Relaxed structures: In0.1875Ga0.8125As0.75Sb0.25/In0.1875Al0.3125Ga0.5As0.75Sb0.25 on GaAs(001)

Each layer is strained to the substrate's lattice, and an alloy is one quasirandom cell.

A superlattice of the two layers (Al9As37Ga29In10Sb11), relaxed in r2SCAN:
96
Lattice="7.9917 0 0 0 7.9917 0 0 0 36.1971" pbc="T T T"
Ga 0.073 0.045 0.682
Ga 3.999 4.033 0.692
Ga 7.985 3.985 0.708
Ga 3.925 7.97 0.671
As 1.993 4.093 2.109
As 5.998 4.093 2.147
As 1.994 7.89 2.137
Sb 5.999 7.941 2.201
In 1.965 2.002 3.619
Ga 1.988 5.98 3.679
In 6.083 2.125 3.813
Ga 6.002 5.917 3.788
As 0.029 5.971 5.193
As 3.966 5.966 5.183
As 0.096 2.009 5.413
Sb 3.949 2.007 5.454
Ga 0.076 4.049 6.729
Ga 0.062 7.931 6.714
Ga 3.911 4.159 6.822
Ga 3.934 7.815 6.795
As 1.971 4.129 8.228
As 1.98 7.865 8.227
Sb 6.009 4.025 8.334
Sb 6.01 7.962 8.346
In 2 2.017 9.728
Ga 1.983 5.98 9.765
Ga 5.987 2.006 9.968
Ga 6.007 5.988 9.98
As 0.061 5.968 11.263
As 3.937 5.972 11.269
As 4.012 2.031 11.398
As 7.97 2.032 11.389
Ga 0.086 7.936 12.663
Ga 3.894 7.953 12.697
Ga 0.013 4.068 12.795
Ga 3.984 4.052 12.818
As 1.982 4.108 14.245
As 6.012 4.149 14.228
As 1.972 7.875 14.172
Sb 6.004 7.897 14.168
In 1.908 1.966 15.688
In 6.126 2.087 15.766
Ga 1.991 6.021 15.785
Ga 5.992 5.97 15.87
As 0.013 6.064 17.273
As 3.975 6.056 17.266
Sb 3.993 1.934 17.4
As 0.042 1.902 17.48
In 0.015 4.038 18.919
Al 0 7.925 18.888
Ga 3.996 7.88 18.912
In 3.986 4.106 18.978
As 2.008 7.944 20.354
As 5.984 7.944 20.354
As 1.99 3.99 20.573
As 6.008 3.984 20.578
Al 2.013 1.935 21.866
Al 5.981 1.918 21.888
Ga 2.062 6.013 21.868
Al 5.896 6.022 21.865
As 0.017 1.904 23.286
As 3.982 1.988 23.331
As 3.976 5.98 23.363
Sb -0.001 6.061 23.376
Ga 3.932 7.988 24.741
Ga 3.978 3.981 24.821
Ga 0.112 0.1 24.901
In 7.982 3.877 24.998
As 2.076 0.021 26.317
Sb 5.96 0.03 26.323
As 2.143 3.977 26.444
As 5.823 3.985 26.444
Ga 2.12 1.955 27.816
Ga 2.098 6.038 27.795
Al 5.853 2.066 27.911
Ga 5.885 5.959 27.876
Sb 0.02 1.932 29.346
As 3.967 1.897 29.378
Sb 0.016 6.048 29.355
As 3.972 6.089 29.37
Ga 3.986 0.016 30.909
In 3.97 3.978 30.888
Al 0.002 0.002 31.084
In 0.019 3.986 31.134
As 5.936 0.04 32.435
As 2.049 0.033 32.451
As 2.082 3.963 32.642
As 5.907 3.955 32.62
Ga 2.122 6.028 33.882
Al 5.851 6.034 33.851
Al 2.027 1.97 34.017
Al 5.963 1.958 34.023
Sb 7.986 6.017 35.315
As 0.009 2.003 35.436
As 3.998 6.015 35.416
As 3.986 1.991 35.487
